Relaxed structures: Fddd Sc2Te3(001) on Fm-3m Xe(110)

1 cell of Sc2Te3(001) on 2 of Xe(110), with [1-10] along [1-1-2]; the film is strained by +4.8% and +4.7% in the plane and −2.0% along its normal. The learned potential PET-MAD placed the film on the substrate, for up to three pairs of terminations. DFT then relaxed up to 6 Å on each side of the interface, with the rest of the substrate held and the rest of the film rigid, and the same atoms of each slab alone.

The interface (16 Sc, 24 Te and 18 Xe atoms), relaxed in r2SCAN+rVV10:
58
Lattice="4.3282 6.1209 0 -4.3282 6.1209 0 0 0 56" pbc="T T F"
Xe -0.021 6.123 6.923
Xe 4.308 6.123 6.923
Xe 2.14 3.061 9.181
Xe 2.14 9.181 9.181
Xe -0.026 6.117 11.391
Xe 4.302 6.117 11.391
Xe -2.164 3.061 13.613
Xe 2.164 3.061 13.613
Xe 0 0 15.777
Xe 0 6.121 15.777
Xe -2.164 3.061 17.941
Xe 2.164 3.061 17.941
Xe -4.296 6.117 20.168
Xe 0.033 6.114 20.169
Xe -2.123 3.056 22.365
Xe -2.116 9.174 22.375
Xe -4.282 6.135 24.566
Xe 0.069 6.102 24.571
Te -2.124 3.27 26.84
Te -2.092 8.975 26.84
Sc -2.109 6.123 27.163
Sc 0.056 3.064 28.782
Sc 0.056 9.184 28.799
Te -4.301 6.101 28.898
Te 0.084 6.145 28.898
Te -2.062 3.157 30.841
Te -2.154 9.088 30.84
Sc -2.108 6.123 30.901
Sc 0.059 3.061 32.902
Te 0.004 6.055 32.897
Te -4.223 6.193 32.897
Te -2.064 3.055 34.887
Sc -2.111 6.121 34.913
Sc 2.221 6.123 34.866
Te -2.145 9.19 34.887
Te 0.005 0.076 36.883
Sc 0.06 3.065 36.874
Te 0.104 6.051 36.883
Te -2.056 2.988 38.955
Te 2.167 3.138 38.952
Sc 2.224 6.122 38.96
Te -4.308 6.128 40.945
Te 0.097 6.117 40.947
Sc 0.055 9.18 40.919
Sc 0.058 3.063 40.974
Sc 2.222 6.119 42.93
Te 2.167 9.113 42.938
Te -2.057 9.252 42.94
Sc 0.059 9.184 44.923
Te 0.115 6.222 45.023
Te -0.001 12.148 45.021
Te -2.048 3.089 46.89
Te -2.163 9.16 46.891
Sc -2.106 6.129 47.077
Sc 2.22 6.127 47.102
Sc 0.056 9.191 48.548
Te 0.04 6.383 49.05
Te 0.076 11.992 49.053

The strained slab of Fddd Sc2Te3(001) alone (16 Sc and 24 Te atoms), relaxed in r2SCAN+rVV10:
40
Lattice="4.3282 6.1209 0 -4.3282 6.1209 0 0 0 35.84" pbc="T T F"
Te -2.123 3.333 6.807
Te -2.09 8.923 6.807
Sc -2.107 6.129 7.259
Sc 0.057 3.071 8.756
Sc 0.059 9.192 8.771
Te 0.115 6.15 8.93
Te -0.001 12.223 8.929
Te -2.054 3.16 10.824
Te -2.16 9.088 10.825
Sc -2.107 6.124 10.917
Sc 0.059 3.058 12.905
Te 0.004 6.053 12.9
Te -4.223 6.191 12.9
Te -2.064 3.052 14.89
Sc -2.111 6.119 14.916
Sc 2.221 6.121 14.869
Te -2.145 9.187 14.89
Te 0.005 0.074 16.886
Sc 0.06 3.062 16.877
Te 0.104 6.048 16.886
Te -2.056 2.986 18.958
Te 2.167 3.135 18.955
Sc 2.224 6.12 18.963
Te -4.308 6.125 20.948
Te 0.098 6.114 20.95
Sc 0.055 9.177 20.922
Sc 0.058 3.061 20.977
Sc 2.222 6.117 22.933
Te 2.167 9.111 22.941
Te -2.057 9.249 22.943
Sc 0.059 9.181 24.926
Te 0.116 6.22 25.027
Te -0.001 12.146 25.024
Te -2.048 3.087 26.893
Te -2.162 9.157 26.894
Sc -2.105 6.127 27.08
Sc 2.221 6.124 27.105
Sc 0.056 9.189 28.552
Te 0.04 6.381 29.053
Te 0.076 11.989 29.056
